Relaxed surfaces of BaMnC (P4/nmm)

Miller indices refer to the conventional cell with roughly a = 3.7 Å, c = 9.3 Å. A slab's termination, or an adsorbate's site, needn't be the most stable one. Unless it was free, the lattice is the bulk crystal's, which may come from another functional.

A (001) slab (4 Ba, 4 C and 4 Mn atoms), relaxed in r2SCAN+rVV10:
12
Lattice="3.5394 0 0 0 3.5394 0 0 0 31.2075" pbc="T T F"
Ba 2.655 2.655 7.92
C 0.885 0.885 9.773
Mn 2.655 0.885 10.715
Mn 0.885 2.655 10.715
C 2.655 2.655 11.664
Ba 0.885 0.885 13.539
Ba 2.655 2.655 17.668
C 0.885 0.885 19.543
Mn 2.655 0.885 20.493
Mn 0.885 2.655 20.493
C 2.655 2.655 21.434
Ba 0.885 0.885 23.287
